Relaxed surfaces of AgNb14O36 (Immm)

Miller indices refer to the conventional cell with roughly a = 3.8 Å, b = 14.8 Å, c = 26.6 Å. A slab's termination, or an adsorbate's site, needn't be the most stable one. Unless it was free, the lattice is the bulk crystal's, which may come from another functional.

A (110) slab (3 Ag, 42 Nb and 108 O atoms, net moment 2.5 μB), relaxed in r2SCAN with the first 57 atoms held:
153
Lattice="15.0296 0 0 -7.5148 13.0426 0 0 0 25.7988" pbc="T T F"
O -0.479 1.463 11.063
O 7.035 2.948 11.063
O -0.479 4.277 11.063
O 7.035 8.766 11.063
O -0.479 10.095 11.063
O 7.035 11.579 11.063
Nb 1.256 2.689 11.516
Nb 8.771 10.353 11.516
O 9.896 0 11.81
O 2.349 1.338 11.801
O 2.436 4.162 11.824
O 9.974 5.876 11.83
O 2.459 7.166 11.83
O -5.078 8.881 11.824
O -5.166 11.704 11.801
Nb 3.984 0 12.228
Nb 3.864 5.393 12.197
Nb -3.65 7.65 12.197
O 5.173 1.424 12.538
O 5.159 4.22 12.535
O -2.314 6.053 12.546
O 5.2 6.99 12.546
O -2.356 8.823 12.535
O -2.342 11.618 12.538
O 12.758 3.045 12.557
O 5.244 9.998 12.557
Ag 14.071 0 12.899
Nb 6.556 2.701 12.899
Nb -0.959 4.94 12.899
Nb 6.556 8.103 12.899
Nb -0.959 10.342 12.899
O 0.354 3.045 13.242
O 7.869 9.998 13.242
O 7.939 1.424 13.261
O 7.953 4.22 13.264
O 0.397 6.053 13.253
O 7.912 6.99 13.253
O 0.439 8.823 13.264
O 0.425 11.618 13.261
Nb 9.128 0 13.571
Nb 9.248 5.393 13.602
Nb 1.733 7.65 13.602
O 3.217 0 13.989
O 10.764 1.338 13.998
O 10.676 4.162 13.975
O 3.138 5.876 13.969
O 10.653 7.166 13.969
O 3.161 8.881 13.975
O 3.249 11.704 13.998
Nb 11.856 2.689 14.283
Nb 4.341 10.353 14.283
O 13.591 1.463 14.736
O 6.077 2.948 14.736
O -1.438 4.277 14.736
O 6.077 8.766 14.736
O -1.438 10.095 14.736
O 6.077 11.579 14.736
O 7.716 2.965 7.302
O 0.93 3.935 7.299
O 8.416 9.074 7.296
O -4.26 11.595 7.583
O 3.262 1.396 7.657
O 3.809 4.348 7.672
O -3.719 8.686 7.672
Nb 2.534 3.051 7.916
Nb -5.01 9.958 7.902
O 10.994 6.054 8.227
O 3.39 7.051 8.216
O 3.371 13.014 8.176
O -1.236 5.924 8.274
O 6.257 7.099 8.288
Nb -2.79 12.972 8.514
O 5.912 1.309 8.643
Nb 4.958 5.682 8.619
Nb -2.554 7.324 8.568
O -1.27 8.716 8.6
O -1.547 11.515 8.606
Nb 0.004 4.647 8.866
Nb 7.502 8.368 8.87
Nb 7.463 2.688 8.976
O -1.212 3.169 8.957
O 6.113 4.373 8.962
O 6.287 9.851 8.957
O 1.286 8.806 9.285
Nb -0.139 10.247 9.302
O 1.209 11.53 9.309
O 8.791 1.371 9.426
O 8.871 4.26 9.421
O 1.256 5.905 9.544
O 8.801 7.15 9.538
O 1.68 3.075 9.565
O 9.186 9.977 9.561
Nb 2.475 7.479 9.747
Nb 2.517 13.012 9.665
Nb 10 5.559 9.792
Ag 13.347 0 10.19
O 11.747 1.439 10.223
O 4.238 11.599 10.243
O -3.462 12.95 10.161
O 11.556 4.298 10.276
O 4.171 5.871 10.289
O -3.167 7.299 10.288
O 3.982 8.785 10.274
Nb 12.752 2.951 10.563
Nb 5.232 10.08 10.566
Nb 0.366 2.963 15.233
Nb 7.875 10.092 15.236
O 1.616 4.258 15.525
O 8.764 5.744 15.511
O 1.426 7.172 15.51
O 9.071 8.744 15.523
Ag 14.794 0 15.609
O 9.059 0.092 15.638
O 1.359 1.443 15.556
O -6.149 11.604 15.576
Nb 10.627 7.484 16.007
Nb 3.08 0.031 16.134
Nb 3.122 5.564 16.052
O 11.44 3.066 16.238
O 3.918 9.968 16.234
O -3.204 5.893 16.261
O 4.341 7.138 16.255
O -3.273 8.782 16.378
O -3.194 11.672 16.373
O 4.388 1.512 16.49
Nb 5.737 2.795 16.496
O 4.312 4.236 16.514
O -0.69 3.192 16.842
O -0.516 8.669 16.837
O 6.81 9.874 16.842
Nb -1.866 10.355 16.823
Nb -1.905 4.674 16.929
Nb 5.593 8.396 16.933
O 7.145 1.528 17.193
O 6.867 4.326 17.198
Nb 8.151 5.719 17.231
Nb 0.64 7.361 17.179
O -0.315 11.734 17.156
Nb 8.388 0.071 17.285
O -0.66 5.944 17.511
O 6.833 7.119 17.525
O 2.227 0.029 17.623
O 2.208 5.992 17.583
O 9.633 6.989 17.572
Nb 10.607 3.084 17.897
Nb 3.063 9.992 17.883
O 9.316 4.357 18.127
O 1.788 8.695 18.127
O 2.335 11.647 18.142
O 9.858 1.448 18.216
O 12.211 3.969 18.503
O 4.667 9.108 18.5
O -2.118 10.078 18.497

A (123) slab (4 Ag, 56 Nb and 144 O atoms, net moment 4 μB), relaxed in r2SCAN with the first 109 atoms held:
204
Lattice="15.0526 0 0 6.0674 15.2416 0 0 0 29.8845" pbc="T T F"
Nb 13.35 3.335 11.628
O 15.066 3.729 11.629
Ag 0 0 11.804
O 11.108 2.516 11.83
O 10.012 12.726 11.779
O 6.054 11.513 11.979
Nb 7.77 11.907 11.98
O 7.137 1.199 12.098
O 10.006 5.237 12.153
O 17.303 10.242 12.242
Nb 19.131 10.687 12.226
O 9.361 15.225 12.317
O 6.232 4.024 12.381
Nb 15.507 9.593 12.398
O 13.493 9.017 12.473
O 2.332 2.806 12.595
O 9.592 7.908 12.614
Nb 11.831 8.402 12.627
O 13.545 1.545 12.845
O 5.588 6.604 12.868
O 8.457 10.47 13.038
O 16.658 5.369 13.08
O 9.752 0.18 13.172
Nb 11.617 0.602 13.177
Nb 10.294 3.785 13.159
O 12.591 4.165 13.258
O 4.719 9.259 13.27
Nb 6.602 2.601 13.382
O 8.652 3.102 13.362
O 11.989 14.221 13.384
Nb 14.04 14.722 13.364
O 15.922 8.064 13.476
O 8.05 13.158 13.488
Nb 2.957 1.48 13.569
O 4.822 1.901 13.575
Nb 10.348 13.538 13.587
O 12.184 6.853 13.709
O 19.036 11.954 13.666
O 1.029 0.536 13.901
O 15.053 10.719 13.878
Nb 8.811 8.921 14.119
O 11.049 9.415 14.132
O 18.309 14.517 14.152
Nb 5.135 7.73 14.348
O 7.148 8.306 14.273
O 11.281 2.098 14.429
O 14.41 13.299 14.365
Nb 16.563 6.636 14.521
O 3.338 7.081 14.504
O 7.437 0.883 14.649
O 10.635 12.086 14.593
Nb 12.871 5.416 14.767
O 14.587 5.81 14.767
Ag 14.574 2.081 14.942
O 9.534 14.807 14.917
O 10.629 4.597 14.968
O 5.576 13.594 15.118
Nb 7.292 13.988 15.118
O 6.658 3.28 15.236
O 9.527 7.318 15.291
O 16.825 12.323 15.38
Nb 18.653 12.768 15.364
O 2.815 2.065 15.456
O 5.753 6.106 15.519
Nb 15.028 11.674 15.537
O 13.014 11.098 15.612
O 16.906 4.887 15.733
O 9.114 9.989 15.752
Nb 11.352 10.484 15.766
O 13.067 3.627 15.983
O 5.109 8.685 16.006
O 16.18 7.45 16.218
O 7.978 12.551 16.176
O 9.273 2.262 16.31
Nb 11.138 2.683 16.315
Nb 9.815 5.867 16.298
O 12.113 6.246 16.396
O 19.293 11.341 16.408
O 5.443 1.061 16.522
Nb 7.494 1.562 16.503
Nb 6.123 4.682 16.52
O 8.174 5.183 16.501
O 15.444 10.145 16.614
O 7.571 15.239 16.627
Nb 3.802 0.377 16.725
Nb 2.479 3.561 16.708
O 4.344 3.982 16.713
O 11.706 8.935 16.847
O 18.557 14.036 16.805
O 15.603 2.617 17.039
O 14.575 12.8 17.016
O 11.763 1.357 17.29
Nb 8.332 11.002 17.257
O 10.57 11.497 17.27
O 6.67 10.387 17.411
O 7.863 0.138 17.503
Nb 4.656 9.811 17.486
O 10.802 4.18 17.567
O 17.912 9.162 17.642
Nb 16.084 8.717 17.659
O 10.157 14.168 17.732
O 6.958 2.964 17.787
Nb 12.393 7.498 17.905
O 14.108 7.892 17.905
O 2.988 1.647 18.055
Ag 14.095 4.163 18.08
O 10.15 6.679 18.106
O 14.082 0.434 18.256
Nb 0.746 0.828 18.256
O 12.383 5.409 7.56
O 4.204 8.785 7.586
O 15.947 7.65 7.969
O 6.679 9.52 8.499
O 10.114 10.349 8.592
O 11.407 0.083 8.813
O 10.937 3.03 8.752
O 19.103 13.075 8.844
Nb 11.568 4.843 8.945
O 6.795 1.985 9.087
Nb 8.382 9.673 9.097
O 13.831 14.298 9.116
Nb 4.781 8.637 9.175
O 9.928 13.103 9.309
O 10.005 5.888 9.355
O 2.616 0.549 9.472
O 16.1 12.814 9.531
Nb 16.394 7.398 9.595
O 12.555 11.904 9.723
Ag 5.881 13.388 9.688
Nb 11.042 1.556 9.917
O 5.541 6.91 9.869
O 18.156 7.896 9.887
Nb 17.707 13.695 9.859
Nb 7.278 0.527 10.146
O 16.369 5.506 10.133
O 8.585 8.167 10.056
Nb 10.755 11.445 10.103
O 9.204 1.232 10.201
Nb 14.263 12.624 10.226
O 5.395 0.116 10.279
O 13.014 2.035 10.276
O 8.393 11.052 10.336
Nb 9.61 14.648 10.367
O 12.706 4.749 10.452
O 4.529 10.097 10.455
O 15.459 8.569 10.771
O 7.509 13.711 10.923
Nb 9.576 6.753 10.984
O 11.4 7.403 11.021
O 7.687 5.906 11.144
O 3.843 4.872 11.242
O 18.623 12.542 11.187
Nb 5.869 5.732 11.293
O 11.062 10.136 11.34
O 14.801 11.21 11.263
O 17.709 15.111 11.315
Nb 2.056 4.523 11.536
O 14.007 13.914 11.579
O 6.057 5.492 18.261
Nb 18.228 14.874 18.374
O 2.45 4.474 18.463
O 9.053 9.29 18.479
Nb 14.533 13.785 18.529
O 5.315 8.16 18.601
O 16.345 14.546 18.64
O 12.549 13.565 18.828
O 8.584 12.018 18.93
Nb 10.942 12.7 18.926
O 12.734 5.708 18.993
O 16.466 7.056 19.135
O 4.829 10.756 19.182
O 15.607 9.646 19.3
Nb 11.048 4.919 19.441
O 7.593 14.68 19.377
O 0.889 2.1 19.616
Nb 5.889 6.743 19.644
O 11.729 8.238 19.597
Nb 6.399 3.452 19.721
Nb 9.343 7.888 19.671
Nb 2.462 5.756 19.82
O 18.973 13.948 19.768
O 4.542 3.113 19.855
O 11.635 11.241 19.925
O 14.745 12.632 19.972
O 7.551 7.553 20.098
O 17.576 11.788 20.081
Nb 2.708 2.622 20.221
O 11.361 3.461 20.302
Nb 8.091 13.202 20.256
O 4.101 6.47 20.371
O 10 6.122 20.478
Nb 15.897 11.113 20.475
Nb 19.486 12.048 20.508
O 10.027 13.357 20.508
O 7.26 2.252 20.583
O 6.547 5.08 20.651
Nb 11.561 9.609 20.913
O 6.507 12.586 20.894
O 2.055 4.354 21.021
O 9.783 9.001 21.202
O 2.889 1.426 21.42
O 15.796 10.658 22.114
O 19.363 11.426 22.083
O 12.616 9.531 22.251

A (012) slab (3 Ag, 42 Nb and 108 O atoms, net moment 0.3 μB), relaxed in r2SCAN with the first 67 atoms held:
153
Lattice="3.796 0 0 0 39.0686 0 0 0 29.1833" pbc="T T F"
O 1.898 20.37 11.644
Nb 1.898 14.436 11.748
O 0 18.44 11.711
O 1.898 16.352 11.752
Nb 1.898 10.568 11.894
O 1.898 12.346 11.914
O 0 14.271 11.932
O 0 10.055 12.084
O 1.898 8.302 12.245
O 1.898 4.086 12.397
O 0 6.01 12.414
Nb 0 7.789 12.435
O 0 2.005 12.577
Nb 0 3.921 12.581
O 1.898 38.986 12.618
O 0 37.056 12.684
Nb 0 0.139 12.817
O 0 32.918 12.921
O 1.898 34.75 12.909
Nb 0 35.313 12.937
O 0 28.728 13.044
O 0 24.695 13.231
O 1.898 30.689 13.308
Nb 1.898 32.475 13.414
O 1.898 22.629 13.502
O 1.898 26.674 13.505
O 1.898 18.583 13.636
Nb 1.898 28.595 13.574
O 1.898 14.497 13.843
Nb 1.898 24.783 13.787
O 1.898 10.529 14.005
O 0 8.066 14.336
O 0 4.133 14.486
Ag 0 21.652 14.592
O 0 0.102 14.697
O 0 35.238 14.847
O 1.898 32.775 15.179
O 1.898 28.808 15.341
Nb 1.898 18.521 15.396
O 1.898 24.721 15.547
Nb 1.898 14.71 15.609
O 1.898 16.63 15.678
O 1.898 20.675 15.681
Nb 1.898 10.829 15.769
O 1.898 12.615 15.876
O 0 18.61 15.952
O 0 14.577 16.139
Nb 0 7.991 16.247
O 1.898 8.554 16.274
O 0 10.386 16.263
Nb 0 4.097 16.367
O 0 6.249 16.499
Nb 0 0.314 16.602
O 0 2.231 16.607
O 1.898 4.318 16.565
Nb 0 35.515 16.749
O 1.898 0.15 16.786
O 0 37.294 16.769
O 1.898 35.002 16.939
O 0 33.25 17.1
O 0 29.033 17.252
O 1.898 30.958 17.269
Nb 1.898 32.737 17.289
O 1.898 26.952 17.432
Nb 1.898 28.869 17.436
O 1.898 22.934 17.539
O 0 24.865 17.473
O 0 22.159 7.188
O 0 18.025 7.376
O 1.898 19.993 7.415
O 0 14.034 7.49
O 1.898 12.084 7.559
O 1.898 16.061 7.571
O 0 9.864 7.722
Nb 1.898 21.815 7.702
Nb 1.898 14.227 7.938
Nb 1.898 18.04 7.852
O 1.898 8.16 7.977
Nb 1.898 10.359 8.097
O 1.898 3.777 8.175
O 0 5.844 8.197
O 0 1.67 8.464
Nb 0 7.57 8.485
O 1.898 38.6 8.479
Nb 0 3.504 8.687
O 0 32.969 8.781
O 0 28.564 8.915
Nb 0 38.745 9.005
O 0 24.491 9.083
O 0 36.758 9.166
O 1.898 21.984 9.443
O 1.898 18.183 9.637
O 1.898 14.201 9.752
O 1.898 10.44 9.898
Ag 1.898 35.819 9.964
O 0 7.831 10.245
O 0 3.812 10.439
Nb 0 32.637 10.458
Nb 0 28.8 10.607
O 0 30.742 10.639
O 0 0.012 10.727
Nb 0 24.897 10.761
O 0 26.674 10.908
O 0 34.856 10.905
O 1.898 32.757 11.134
O 1.898 28.659 11.304
O 0 22.569 11.352
O 1.898 24.38 11.395
Nb 1.898 22.174 11.626
Nb 1.898 18.275 11.67
Nb 1.898 25.029 17.513
Nb 1.898 21.131 17.557
O 1.898 18.924 17.789
O 0 20.736 17.831
O 1.898 14.645 17.879
O 1.898 10.547 18.049
O 0 8.449 18.279
O 0 16.63 18.276
Nb 0 18.407 18.422
O 0 4.224 18.456
O 0 12.562 18.544
Nb 0 14.504 18.576
O 0 0.424 18.744
Nb 0 10.667 18.726
O 0 35.474 18.938
Ag 1.898 7.486 19.22
O 1.898 32.865 19.285
O 1.898 29.103 19.432
O 1.898 25.121 19.547
O 1.898 21.32 19.741
O 0 6.546 20.017
O 0 18.814 20.101
Nb 0 4.56 20.178
O 0 14.74 20.269
O 0 10.335 20.402
Nb 0 0.731 20.497
O 0 2.566 20.719
O 1.898 4.704 20.705
Nb 0 35.735 20.698
O 1.898 0.459 21.008
O 0 37.46 20.987
Nb 1.898 32.945 21.086
Nb 1.898 29.077 21.245
O 1.898 35.144 21.206
Nb 1.898 25.264 21.331
Nb 1.898 21.489 21.481
O 0 33.44 21.462
O 1.898 27.243 21.612
O 1.898 31.221 21.624
O 0 29.27 21.693
O 1.898 23.312 21.769
O 0 25.279 21.808
O 0 21.145 21.995
